Relaxed structures: P-3m1 Pd3P2S8(0001) on P3121 BiPO4(0001)

2 cells of Pd3P2S8(0001) on 2 of BiPO4(0001), with [11-20] along [1-210]; the film is strained by +1.3% and +1.3% in the plane and −0.8% along its normal. The learned potential PET-MAD placed the film on the substrate, for up to three pairs of terminations. DFT then relaxed up to 6 Å on each side of the interface, with the rest of the substrate held and the rest of the film rigid, and the same atoms of each slab alone.

The interface (18 Bi, 72 O, 30 P, 18 Pd and 48 S atoms), relaxed in r2SCAN+rVV10:
186
Lattice="3.4763 6.0212 0 -10.429 6.0212 0 0 0 56" pbc="T T F"
O -0.487 3.239 7.047
O -3.018 3.397 7.034
Bi 1.585 2.76 7.225
O -6.991 9.986 7.233
O -4.482 10.322 7.278
P -1.828 3.402 7.893
P -5.702 9.85 8.084
O -1.625 4.7 8.778
O -5.623 8.475 8.754
O -1.831 2.278 9.004
Bi -7.048 5.591 8.963
O 1.297 3.933 9.103
Bi -0.023 6.124 9.078
O -8.635 7.624 9.099
O -5.782 3.879 9.187
O -1.61 7.516 9.222
O -5.649 10.855 9.314
P 1.505 2.762 10.116
P -1.978 8.721 10.091
O 0.306 2.481 11.001
O -3.161 8.364 11.006
O -4.311 3.035 11.082
Bi -1.862 3.18 11.086
O -0.395 5.379 11.126
O -7.774 9.045 11.07
Bi -5.293 9.07 11.126
O -7.429 5.238 11.208
O -5.662 6.908 11.325
O 1.341 7.026 11.407
P -6.531 6.011 12.207
P 0.468 6.074 12.23
O -5.664 5.075 13.059
O 1.289 5.074 13.059
O -7.398 6.772 13.245
O -0.445 6.772 13.245
Bi 1.666 2.886 13.291
O -0.865 3.001 13.338
Bi -1.81 8.907 13.291
O -4.341 9.022 13.338
O -3.203 3.653 13.523
O -6.679 9.675 13.523
P -1.949 3.376 14.365
P -5.425 9.397 14.365
O -1.563 4.6 15.207
O -5.039 10.621 15.207
O -2.166 2.25 15.393
Bi -6.809 6.021 15.439
Bi 0.144 6.021 15.439
O -5.643 8.271 15.393
O -5.643 3.772 15.486
O 1.31 3.772 15.486
O -8.515 7.442 15.671
O -1.563 7.442 15.671
P 1.527 2.646 16.513
P -1.949 8.667 16.513
O 0.274 2.368 17.355
O -3.203 8.389 17.355
O -4.341 3.02 17.541
O -7.818 9.041 17.541
Bi -1.81 3.135 17.587
O -7.398 5.27 17.634
O -0.445 5.27 17.634
Bi -5.287 9.157 17.587
O -5.664 6.968 17.819
O 1.289 6.968 17.819
P -6.531 6.021 18.661
P 0.421 6.021 18.661
O -5.664 5.075 19.503
O 1.289 5.074 19.503
Bi 1.666 2.886 19.735
O -7.398 6.772 19.689
O -0.445 6.772 19.689
Bi -1.81 8.907 19.735
O -0.865 3.001 19.782
O -4.341 9.022 19.782
O -3.203 3.653 19.967
O -6.679 9.675 19.967
P -1.915 3.487 20.797
P -5.413 9.445 20.819
O -1.575 4.789 21.518
O -5.077 10.716 21.593
O -2.044 2.413 21.931
O 1.081 3.776 21.918
Bi -6.824 6.006 21.867
Bi 0.21 5.976 21.933
O -5.575 8.327 21.883
O -5.774 3.758 21.977
O -8.418 7.585 21.965
O -1.409 7.541 22.258
P -8.807 8.735 22.907
P -1.825 8.778 23.023
O -7.624 9.31 23.672
O 0.51 2.258 23.864
O -4.152 3.371 23.916
Bi -1.511 2.894 24.004
O -0.436 5.36 24.017
O -7.551 5.691 24.021
O -5.268 6.607 23.961
O -2.897 8.508 24.133
Bi -5.563 8.832 24.119
O 1.513 6.811 24.274
P -6.433 6.199 24.956
P 0.398 6.08 25.149
O -6.694 7.534 25.674
O -0.44 7.244 25.772
Bi -5.087 3.061 25.885
O -6.059 5.084 25.937
S -6.326 11.427 25.936
S -2.908 5.169 25.991
O 0.875 5.143 26.186
P -6.346 11.254 27.814
P -2.824 5.177 27.915
S -2.835 3.329 28.908
S -8.225 6.108 28.923
S -4.424 6.107 28.916
S -1.222 6.114 28.886
S 2.51 6.123 28.928
S -6.325 9.395 28.858
Pd -4.582 4.174 30.248
Pd -1.089 4.182 30.248
Pd 2.377 4.189 30.235
Pd -2.824 7.187 30.248
Pd -4.595 10.202 30.23
Pd 0.627 1.164 30.266
S -0.963 2.275 31.595
S -6.322 5.01 31.574
S 0.639 5.014 31.577
S -8.197 8.289 31.588
S -4.424 8.272 31.579
S -1.245 8.281 31.586
P 0.638 3.178 32.639
P -2.838 9.2 32.639
S -2.854 5.174 33.156
S -6.33 11.195 33.156
S 0.639 3.176 34.545
S -2.837 9.197 34.545
P -2.854 5.176 35.062
P -6.33 11.197 35.062
S -2.845 3.34 36.115
S -8.216 6.094 36.107
S -4.439 6.109 36.109
S -1.263 6.094 36.107
S 2.514 6.109 36.109
S -6.321 9.361 36.115
Pd 0.632 1.167 37.451
Pd -4.586 4.181 37.452
Pd -1.11 4.178 37.454
Pd 2.367 4.181 37.452
Pd -2.844 7.188 37.451
Pd -4.586 10.199 37.454
S -0.953 2.259 38.796
S -6.329 5.019 38.796
S 0.623 5.019 38.796
S -8.204 8.272 38.789
S -4.429 8.28 38.796
S -1.251 8.272 38.789
P 0.638 3.178 39.839
P -2.838 9.2 39.839
S -2.854 5.174 40.357
S -6.33 11.195 40.357
S 0.639 3.176 41.746
S -2.837 9.197 41.746
P -2.854 5.176 42.263
P -6.33 11.197 42.263
S -2.852 3.343 43.323
S -8.22 6.097 43.321
S -4.441 6.096 43.319
S -1.268 6.097 43.321
S 2.512 6.096 43.319
S -6.328 9.364 43.323
Pd 0.621 1.164 44.653
Pd -4.59 4.177 44.651
Pd -1.119 4.18 44.654
Pd 2.363 4.177 44.651
Pd -2.855 7.185 44.653
Pd -4.595 10.201 44.654
S -0.968 2.258 45.987
S -6.327 5.007 45.99
S 0.625 5.007 45.99
S -8.219 8.279 45.987
S -4.444 8.279 45.987
S -1.266 8.279 45.987
P 0.622 3.174 47.053
P -2.854 9.195 47.053
S 0.621 3.167 48.95
S -2.855 9.188 48.95

The strained slab of P-3m1 Pd3P2S8(0001) alone (12 P, 18 Pd and 48 S atoms), relaxed in r2SCAN+rVV10:
78
Lattice="3.4763 6.0212 0 -10.429 6.0212 0 0 0 36" pbc="T T F"
S -2.84 5.125 6.486
S -6.316 11.147 6.486
P -2.838 5.126 8.378
P -6.315 11.148 8.378
S -2.838 3.296 9.457
S -8.205 6.042 9.456
S -4.423 6.042 9.458
S -1.253 6.042 9.456
S 2.53 6.042 9.458
S -6.314 9.317 9.457
Pd 0.639 1.107 10.799
Pd -4.572 4.126 10.799
Pd -1.105 4.126 10.8
Pd 2.381 4.126 10.799
Pd -2.838 7.129 10.799
Pd -4.581 10.148 10.8
S -0.952 2.202 12.137
S -6.315 4.958 12.137
S 0.638 4.958 12.137
S -8.2 8.223 12.134
S -4.428 8.223 12.137
S -1.248 8.223 12.134
P 0.64 3.12 13.189
P -2.836 9.142 13.189
S -2.852 5.116 13.706
S -6.328 11.137 13.706
S 0.641 3.118 15.095
S -2.836 9.139 15.095
P -2.852 5.118 15.612
P -6.329 11.139 15.612
S -2.843 3.282 16.665
S -8.214 6.036 16.656
S -1.262 6.036 16.656
S -4.437 6.051 16.659
S 2.516 6.051 16.659
S -6.319 9.303 16.665
Pd 0.634 1.109 18.001
Pd -4.584 4.124 18.002
Pd -1.108 4.12 18.004
Pd 2.369 4.123 18.002
Pd -2.843 7.13 18.001
Pd -4.584 10.141 18.004
S -0.951 2.201 19.346
S -6.327 4.961 19.346
S 0.625 4.961 19.346
S -8.202 8.214 19.339
S -4.427 8.222 19.346
S -1.249 8.214 19.339
P 0.64 3.12 20.389
P -2.836 9.142 20.389
S -2.852 5.116 20.906
S -6.328 11.137 20.906
S 0.641 3.118 22.296
S -2.836 9.139 22.296
P -2.852 5.118 22.813
P -6.329 11.139 22.813
S -2.85 3.285 23.873
S -8.219 6.039 23.871
S -4.439 6.038 23.868
S -1.266 6.039 23.871
S 2.514 6.038 23.868
S -6.327 9.306 23.873
Pd 0.623 1.106 25.202
Pd -4.588 4.119 25.201
Pd -1.117 4.122 25.204
Pd 2.365 4.119 25.201
Pd -2.853 7.127 25.202
Pd -4.593 10.143 25.204
S -0.966 2.2 26.537
S -6.325 4.949 26.54
S 0.627 4.949 26.54
S -8.217 8.221 26.536
S -4.442 8.221 26.537
S -1.264 8.221 26.536
P 0.624 3.116 27.603
P -2.852 9.137 27.603
S 0.623 3.109 29.5
S -2.854 9.13 29.5
